Relaxed surfaces of ThPtIn (P-62m)

Miller indices refer to the conventional cell with roughly a = 7.6 Å, c = 4.2 Å. A slab's termination, or an adsorbate's site, needn't be the most stable one. Unless it was free, the lattice is the bulk crystal's, which may come from another functional.

A (11-21) slab (9 In, 9 Pt and 9 Th atoms), relaxed in RPBE with the first 9 atoms held:
27
Lattice="8.782 0 0 -1.3596 8.6761 0 0 0 22.7337" pbc="T T F"
In 3.549 4.149 10.653
Pt 5.401 6.314 10.659
Th 1.392 1.627 11.162
In 6.93 0.391 11.373
In -0.687 6.907 11.373
Th 6.793 3.715 11.829
Th 2.618 7.286 11.829
Pt 4.391 1.711 12.081
Pt 1.01 4.603 12.081
In 1.474 1.723 7.647
Pt 3.222 3.766 8.031
In 6.057 4.568 8.252
In 3.575 6.691 8.252
Th 6.811 7.962 8.512
Th 4.731 1.368 8.985
Th 0.619 4.885 8.985
Pt 7.777 2.212 9.292
Pt 0.982 8.026 9.292
Pt 0.029 0.034 13.5
In 5.585 6.528 13.701
Th 3.397 3.971 13.925
In 2.602 0.679 14.526
Th 5.953 0.947 14.491
In 0.267 2.676 14.526
Th 0.014 6.028 14.491
Pt 6.436 3.909 14.593
Pt 2.866 6.963 14.593

A (11-21) slab (9 In, 9 Pt and 9 Th atoms), relaxed in RPBE with the first 14 atoms held:
27
Lattice="8.782 0 0 -1.3596 8.6761 0 0 0 22.7337" pbc="T T F"
In 1.474 1.723 6.397
Pt 3.222 3.766 6.781
In 6.057 4.568 7.002
In 3.575 6.691 7.002
Th 6.811 7.962 7.262
Th 4.731 1.368 7.735
Th 0.619 4.885 7.735
Pt 7.777 2.212 8.042
Pt 0.982 8.026 8.042
In 3.549 4.149 9.403
Pt 5.401 6.314 9.409
Th 1.392 1.627 9.912
In 6.93 0.391 10.123
In -0.687 6.907 10.123
Th 6.809 3.726 10.472
Th 2.627 7.304 10.472
Pt 4.37 1.7 10.791
Pt 1.003 4.581 10.791
Pt 0.02 0.023 12.248
In 5.579 6.521 12.421
Th 3.396 3.97 12.65
In 2.602 0.669 13.245
Th 5.946 0.948 13.209
In 0.258 2.674 13.245
Th 0.016 6.021 13.209
Pt 6.432 3.9 13.263
Pt 2.857 6.958 13.263

A (11-21) slab with C added as an adsorbate (1 C, 9 In, 9 Pt and 9 Th atoms), relaxed in RPBE with the first 15 atoms held:
28
Lattice="8.782 0 0 -1.3596 8.6761 0 0 0 22.7337" pbc="T T F"
Pt 6.436 3.909 6.89
Pt 2.866 6.963 6.89
In 2.602 0.679 6.957
Th 5.953 0.947 6.993
In 0.267 2.676 6.957
Th 0.014 6.028 6.993
Th 3.397 3.971 7.558
In 5.585 6.528 7.783
Pt 0.029 0.034 7.984
Pt 4.391 1.711 9.403
Pt 1.01 4.603 9.403
Th 6.793 3.715 9.654
Th 2.618 7.286 9.654
In 6.93 0.391 10.111
In -0.687 6.907 10.111
Th 1.395 1.612 10.218
Pt 5.395 6.279 10.7
In 3.611 4.163 10.788
Pt 7.886 2.382 12.087
Pt 1.028 8.055 12.119
Th 0.656 4.946 12.45
Th 4.83 1.375 12.658
In 6.048 4.644 13.118
Th 6.684 7.998 13.093
Pt 3.17 3.926 13.446
In 3.369 6.717 13.496
In 1.521 1.788 13.712
C 4.647 8.482 13.811

A (11-21) slab (9 In, 9 Pt and 9 Th atoms), relaxed in RPBE with the first 15 atoms held:
27
Lattice="8.782 0 0 -1.3596 8.6761 0 0 0 22.7337" pbc="T T F"
Pt 6.436 3.909 6.89
Pt 2.866 6.963 6.89
In 2.602 0.679 6.957
Th 5.953 0.947 6.993
In 0.267 2.676 6.957
Th 0.014 6.028 6.993
Th 3.397 3.971 7.558
In 5.585 6.528 7.783
Pt 0.029 0.034 7.984
Pt 4.391 1.711 9.403
Pt 1.01 4.603 9.403
Th 6.793 3.715 9.654
Th 2.618 7.286 9.654
In 6.93 0.391 10.111
In -0.687 6.907 10.111
Th 1.388 1.622 10.248
In 3.614 4.224 10.756
Pt 5.417 6.333 10.771
Pt 7.777 2.225 12.172
Pt 0.994 8.027 12.172
Th 4.728 1.39 12.466
Th 0.642 4.886 12.466
Th 6.824 7.976 12.955
In 6.076 4.591 13.206
In 3.595 6.714 13.206
Pt 3.234 3.78 13.383
In 1.484 1.735 13.781
